Relaxed surfaces of Pd5AgSn2 (Pbam)

Miller indices refer to the conventional cell with roughly a = 5.7 Å, b = 11.3 Å, c = 4.0 Å. A slab's termination, or an adsorbate's site, needn't be the most stable one. Unless it was free, the lattice is the bulk crystal's, which may come from another functional.

A (201) slab with H added as an adsorbate (Ag8HPd40Sn16), relaxed in r2SCAN with the first 32 atoms held:
65
Lattice="9.9586 0 0 0 11.2947 0 0 0 21.6939" pbc="T T F"
Ag 6.643 5.65 5.94
Ag 1.664 11.292 5.94
Sn 3.987 7.179 5.958
Pd 6.493 8.44 6.024
Pd 1.513 8.502 6.024
Sn 8.966 9.763 5.958
Pd 9.076 6.974 6.082
Pd 4.097 9.968 6.082
Sn 4.269 1.535 6.189
Sn 9.249 4.113 6.189
Pd 1.651 5.663 6.176
Pd 6.63 11.279 6.176
Pd 9.193 1.326 6.305
Pd 1.766 2.796 6.3
Pd 6.745 2.852 6.3
Pd 4.213 4.321 6.305
Pd 5.673 6.946 8.302
Sn 0.654 7.159 8.267
Pd 3.13 8.477 8.307
Pd 8.11 8.465 8.307
Sn 5.633 9.783 8.267
Pd 0.694 9.996 8.302
Pd 3.194 0.032 8.412
Pd 8.173 5.616 8.412
Pd 5.777 1.369 8.519
Sn 0.842 1.508 8.538
Sn 5.822 4.139 8.538
Pd 0.798 4.278 8.519
Ag 3.223 5.659 8.484
Ag 8.202 11.283 8.484
Pd 8.295 2.792 8.625
Pd 3.316 2.855 8.625
Pd 9.734 8.443 10.582
Pd 4.77 8.489 10.591
Ag 4.852 0.004 10.712
Ag 9.805 5.648 10.736
Pd 2.284 7.015 10.669
Sn 7.231 7.151 10.652
Sn 2.261 9.788 10.657
Pd 7.276 9.915 10.678
Pd 4.874 5.67 10.783
Pd 9.863 11.274 10.77
Pd 2.403 1.3 10.893
Sn 7.418 1.51 10.922
Pd 4.936 2.822 10.888
Pd 9.925 2.823 10.883
Sn 2.436 4.141 10.923
Pd 7.369 4.335 10.879
Pd 1.352 8.505 12.898
Pd 3.896 9.953 12.903
Pd 6.439 0.008 13.014
Pd 1.44 5.638 13.02
Pd 8.839 7.014 12.979
Sn 3.799 7.168 12.994
Pd 6.346 8.415 12.962
Sn 8.824 9.806 12.983
Pd 8.974 1.331 13.11
Pd 3.977 4.306 13.113
Sn 4.098 1.521 13.243
Pd 1.588 2.793 13.168
Pd 6.56 2.839 13.167
Sn 9.075 4.098 13.233
Ag 1.461 0.003 13.253
Ag 6.411 5.606 13.272
H 7.337 7.28 13.928

A (201) slab with S added as an adsorbate (Ag8Pd40SSn16), relaxed in r2SCAN with the first 32 atoms held:
65
Lattice="9.9586 0 0 0 11.2947 0 0 0 21.6939" pbc="T T F"
Ag 6.643 5.65 5.94
Ag 1.664 11.292 5.94
Sn 3.987 7.179 5.958
Pd 6.493 8.44 6.024
Pd 1.513 8.502 6.024
Sn 8.966 9.763 5.958
Pd 9.076 6.974 6.082
Pd 4.097 9.968 6.082
Sn 4.269 1.535 6.189
Sn 9.249 4.113 6.189
Pd 1.651 5.663 6.176
Pd 6.63 11.279 6.176
Pd 9.193 1.326 6.305
Pd 1.766 2.796 6.3
Pd 6.745 2.852 6.3
Pd 4.213 4.321 6.305
Pd 5.673 6.946 8.302
Sn 0.654 7.159 8.267
Pd 3.13 8.477 8.307
Pd 8.11 8.465 8.307
Sn 5.633 9.783 8.267
Pd 0.694 9.996 8.302
Pd 3.194 0.032 8.412
Pd 8.173 5.616 8.412
Pd 5.777 1.369 8.519
Sn 0.842 1.508 8.538
Sn 5.822 4.139 8.538
Pd 0.798 4.278 8.519
Ag 3.223 5.659 8.484
Ag 8.202 11.283 8.484
Pd 8.295 2.792 8.625
Pd 3.316 2.855 8.625
Sn 7.223 7.152 10.647
Pd 4.756 8.502 10.564
Pd 9.738 8.451 10.565
Sn 2.251 9.798 10.649
Ag 4.861 0 10.696
Ag 9.819 5.644 10.708
Pd 2.286 7.02 10.668
Pd 7.286 9.918 10.664
Pd 4.846 5.675 10.795
Pd 9.872 11.284 10.774
Pd 2.425 1.316 10.935
Sn 7.417 1.517 10.922
Pd 4.904 2.808 10.924
Pd 9.926 2.841 10.884
Pd 7.347 4.348 10.868
Sn 2.445 4.121 10.959
Pd 8.844 7.014 12.888
Pd 6.324 8.426 12.885
Pd 1.33 8.54 12.89
Pd 3.879 9.972 12.887
Pd 1.416 5.703 13.021
Sn 3.81 7.241 12.999
Sn 8.805 9.786 13.01
Pd 6.473 11.262 13.01
Pd 8.961 1.337 13.096
Pd 6.559 2.845 13.154
Pd 1.422 2.872 13.231
Sn 9.005 4.169 13.207
Pd 3.973 4.471 13.166
Ag 1.451 0.046 13.259
Sn 4.185 1.406 13.322
Ag 6.437 5.652 13.252
S 3.117 3.06 14.865

A (201) slab with S added as an adsorbate (Ag8Pd40SSn16), relaxed in r2SCAN with the first 32 atoms held:
65
Lattice="9.9586 0 0 0 11.2947 0 0 0 21.6939" pbc="T T F"
Ag 6.643 5.65 5.94
Ag 1.664 11.292 5.94
Sn 3.987 7.179 5.958
Pd 6.493 8.44 6.024
Pd 1.513 8.502 6.024
Sn 8.966 9.763 5.958
Pd 9.076 6.974 6.082
Pd 4.097 9.968 6.082
Sn 4.269 1.535 6.189
Sn 9.249 4.113 6.189
Pd 1.651 5.663 6.176
Pd 6.63 11.279 6.176
Pd 9.193 1.326 6.305
Pd 1.766 2.796 6.3
Pd 6.745 2.852 6.3
Pd 4.213 4.321 6.305
Pd 5.673 6.946 8.302
Sn 0.654 7.159 8.267
Pd 3.13 8.477 8.307
Pd 8.11 8.465 8.307
Sn 5.633 9.783 8.267
Pd 0.694 9.996 8.302
Pd 3.194 0.032 8.412
Pd 8.173 5.616 8.412
Pd 5.777 1.369 8.519
Sn 0.842 1.508 8.538
Sn 5.822 4.139 8.538
Pd 0.798 4.278 8.519
Ag 3.223 5.659 8.484
Ag 8.202 11.283 8.484
Pd 8.295 2.792 8.625
Pd 3.316 2.855 8.625
Pd 9.729 8.425 10.569
Pd 4.761 8.5 10.562
Ag 4.849 0.007 10.699
Ag 9.851 5.619 10.74
Pd 2.289 7.012 10.677
Sn 7.229 7.144 10.66
Sn 2.25 9.787 10.658
Pd 7.277 9.918 10.674
Pd 4.854 5.668 10.806
Pd 9.863 11.255 10.787
Pd 2.395 1.312 10.899
Sn 7.424 1.509 10.928
Pd 4.94 2.829 10.882
Pd 9.922 2.81 10.877
Pd 7.367 4.357 10.88
Sn 2.446 4.135 10.958
Pd 8.834 6.962 12.896
Pd 6.323 8.444 12.895
Pd 1.318 8.526 12.887
Pd 3.877 9.978 12.893
Sn 3.824 7.234 12.988
Sn 8.794 9.754 13.006
Pd 6.446 11.281 13.011
Pd 8.959 1.315 13.111
Pd 1.483 5.701 13.119
Sn 4.113 1.473 13.223
Pd 1.513 2.811 13.24
Pd 6.552 2.84 13.162
Sn 9.012 4.114 13.227
Pd 3.984 4.234 13.202
Ag 1.443 0.025 13.267
Ag 6.377 5.635 13.266
S 2.308 4.328 14.868
